Relaxed crystal structures

CsAsF4 (P21), relaxed in r2SCAN:
{"group": "P2_1", "cell": {"a": 4.785, "b": 6.525, "c": 7.989, "beta": 104.3}, "sites": [["Cs", "2a", 0.3378, 0.454, 0.7381], ["As", "2a", 0.8478, -0.0427, 0.8027], ["F", "2a", 0.7509, 0.1319, 0.6268], ["F", "2a", 0.838, 0.7501, 0.6356], ["F", "2a", 0.9028, 0.2084, 0.9445], ["F", "2a", 0.2195, 0.9798, 0.8134]]}

Cs2NaAsF6 (Fm-3m), relaxed in r2SCAN:
{"group": "Fm-3m", "cell": {"a": 8.871}, "sites": [["Cs", "8c", 0.25, 0.25, 0.25], ["Na", "4a", 0, 0, 0], ["As", "4b", 0.5, 0.5, 0.5], ["F", "24e", 0.2662, 0, 0]]}

CsSnAsF6 (R3m), relaxed in r2SCAN:
{"group": "R3m", "cell": {"a": 6.848, "c": 15.764}, "sites": [["Cs", "3a", 0, 0, 0], ["Sn", "3a", 0, 0, 0.2441], ["As", "3a", 0, 0, 0.7604], ["F", "9b", 0.1947, 0.8053, 0.8333], ["F", "9b", 0.2108, 0.7892, 0.3634]]}

CsAsF4 (Cc), relaxed in r2SCAN:
{"group": "Cc", "cell": {"a": 4.837, "b": 15.407, "c": 6.458, "beta": 92.02}, "sites": [["Cs", "4a", 0.446, 0.8736, 0.454], ["As", "4a", 0.919, 0.8973, 0.9578], ["F", "4a", 0.9649, 0.8104, 0.1378], ["F", "4a", 0.9822, 0.8166, 0.7449], ["F", "4a", 0.9326, 0.9715, 0.2089], ["F", "4a", 0.2775, 0.9191, 0.9546]]}

CsSbAsF7 (Cm), relaxed in r2SCAN:
{"group": "Cm", "cell": {"a": 11.179, "b": 7.711, "c": 4.69, "beta": 99.53}, "sites": [["Cs", "2a", 0.36, 0, 0.53], ["Sb", "2a", 0.0084, 0, -0.0356], ["As", "2a", 0.1799, 0.5, 0.0995], ["F", "4b", 0.0312, 0.2676, 0.0063], ["F", "2a", 0.18, 0, 0.9477], ["F", "2a", 0.0507, 0, 0.3832], ["F", "4b", 0.2901, 0.3377, 0.2217], ["F", "2a", 0.1284, 0.5, 0.4304]]}

CsSbAsF7 (P1), relaxed in r2SCAN:
{"group": "P1", "cell": {"a": 4.649, "b": 6.669, "c": 7.723, "alpha": 112.11, "beta": 114.54, "gamma": 92.54}, "sites": [["Cs", "1a", 0, 0, 0], ["As", "1a", 0.7173, 0.6259, 0.2679], ["Sb", "1a", 0.1232, 0.2907, 0.6317], ["F", "1a", 0.9559, 0.8026, 0.5389], ["F", "1a", 0.0365, 0.6277, 0.2046], ["F", "1a", -0.0704, 0.3661, 0.3659], ["F", "1a", 0.4387, 0.5714, 0.7655], ["F", "1a", 0.4518, 0.2374, -0.1236], ["F", "1a", 0.3458, 0.1323, 0.4827], ["F", "1a", 0.6455, 0.8695, 0.2212]]}

Cs3TlAs4F16 (P1), relaxed in r2SCAN:
{"group": "P1", "cell": {"a": 9.568, "b": 8.521, "c": 6.471, "alpha": 91.01, "beta": 89.89, "gamma": 113.27}, "sites": [["Tl", "1a", 0.157, 0.732, 0.454], ["Cs", "1a", 0.6737, 0.7669, 0.4181], ["Cs", "1a", 0.2785, 0.3107, 0.9255], ["Cs", "1a", 0.7891, 0.3062, 0.9393], ["As", "1a", 0.4331, 0.8557, 0.9399], ["As", "1a", 0.9244, 0.8356, 0.9066], ["As", "1a", 0.504, 0.2317, 0.4384], ["As", "1a", 0.0051, 0.241, 0.424], ["F", "1a", 0.4316, 0.6769, 0.08], ["F", "1a", 0.9227, 0.6862, 0.0965], ["F", "1a", 0.5256, 0.4151, 0.5915], ["F", "1a", 0.0545, 0.4063, 0.6171], ["F", "1a", 0.3656, 0.6994, 0.7049], ["F", "1a", 0.9183, 0.663, 0.6968], ["F", "1a", 0.5644, 0.3856, 0.2139], ["F", "1a", 0.0832, 0.4275, 0.2332], ["F", "1a", 0.5448, 0.9907, 0.175], ["F", "1a", 0.9718, 1, 0.1268], ["F", "1a", 0.4809, 0.1236, 0.7071], ["F", "1a", 0.968, 0.092, 0.6557], ["F", "1a", 0.1219, 0.9124, 0.8682], ["F", "1a", 0.6164, 0.9025, 0.8396], ["F", "1a", 0.1885, 0.2403, 0.4189], ["F", "1a", 0.6976, 0.2656, 0.4598]]}

CsBiAsF7 (P1), relaxed in PBE0:
{"group": "P1", "cell": {"a": 4.543, "b": 6.613, "c": 8.565, "alpha": 114.08, "beta": 116.2, "gamma": 89.85}, "sites": [["Cs", "1a", 0, 0, 0], ["Bi", "1a", 0.7926, 0.6642, 0.3421], ["As", "1a", 0.2294, 0.3786, 0.6811], ["F", "1a", 0.0287, 1.0538, 0.5871], ["F", "1a", 0.2372, 0.6632, 0.3052], ["F", "1a", 0.0642, 0.2979, 0.4301], ["F", "1a", 0.2952, 0.6759, 0.7113], ["F", "1a", 0.5713, 0.3489, 0.0893], ["F", "1a", 0.8527, 0.4301, 0.6847], ["F", "1a", 0.6216, 0.8044, 0.153]]}

CsSbAsF7 (P1), relaxed in PBE0:
{"group": "P1", "cell": {"a": 4.958, "b": 7.876, "c": 5.95, "alpha": 68.29, "beta": 88.35, "gamma": 107.47}, "sites": [["Cs", "1a", 0.674, 0.789, 0.697], ["Sb", "1a", 0.2962, 0.1114, 0.0154], ["As", "1a", 1.0715, 0.4716, 0.3334], ["F", "1a", -0.1147, 0.0372, 1.0908], ["F", "1a", 0.3168, 0.0008, 0.3601], ["F", "1a", 0.2954, 0.3554, 1.0728], ["F", "1a", 0.1921, 0.8296, 1.0326], ["F", "1a", 1.0204, 0.2378, 0.5566], ["F", "1a", 0.9782, 0.5443, 0.5629], ["F", "1a", 0.4319, 0.5579, 0.3547]]}

CsSbAsF7 (P1), relaxed in r2SCAN:
{"group": "P1", "cell": {"a": 4.776, "b": 7.922, "c": 5.675, "alpha": 69.1, "beta": 88.82, "gamma": 109.77}, "sites": [["Cs", "1a", 0.674, 0.789, 0.697], ["Sb", "1a", 0.3111, 0.1152, 0.0045], ["As", "1a", 0.0626, 0.4713, 0.3282], ["F", "1a", 0.8754, 0.0257, 0.0883], ["F", "1a", 0.3349, 1.0211, 0.3658], ["F", "1a", 0.2944, 0.3582, 0.0534], ["F", "1a", 0.1966, 0.8258, 0.0444], ["F", "1a", 0.0103, 0.2379, 0.557], ["F", "1a", 0.9834, 0.5433, 0.575], ["F", "1a", 0.4472, 0.5628, 0.3402]]}

CsSbAsF7 (P-1), relaxed in r2SCAN:
{"group": "P-1", "cell": {"a": 6.979, "b": 7.088, "c": 8.411, "alpha": 89.37, "beta": 84.45, "gamma": 63.71}, "sites": [["Cs", "1a", 0, 0, 0], ["Cs", "1b", 0, 0, 0.5], ["Sb", "2i", 0.6206, 0.6622, 0.2538], ["As", "2i", 0.2759, 0.3248, 0.2674], ["F", "2i", 0.3524, 0.9477, 0.2219], ["F", "2i", 0.8792, 0.4447, 0.3611], ["F", "2i", 0.7581, 0.8431, 0.2781], ["F", "2i", 0.4873, 0.7177, 0.4729], ["F", "2i", 0.2197, 0.595, 0.2571], ["F", "2i", 0.5305, 0.2552, 0.1616], ["F", "2i", 0.1613, 0.3362, 0.0874]]}

CsSbAsF7 (P-1), relaxed in r2SCAN:
{"group": "P-1", "cell": {"a": 4.717, "b": 6.92, "c": 15.006, "alpha": 108.9, "beta": 119.51, "gamma": 93.61}, "sites": [["Cs", "1a", 0, 0, 0], ["Cs", "1b", 0, 0, 0.5], ["As", "2i", 0.7498, 0.6316, 0.1401], ["Sb", "2i", 0.2254, 0.3438, 0.3367], ["F", "2i", 1.0086, 0.7762, 0.285], ["F", "2i", 0.0673, 0.6588, 0.1135], ["F", "2i", 0.9465, 0.3686, 0.174], ["F", "2i", 0.5716, 0.5563, 0.362], ["F", "2i", 0.5935, 0.3125, 0.4757], ["F", "2i", 0.3682, 0.1324, 0.259], ["F", "2i", 0.6644, 0.8695, 0.1197]]}
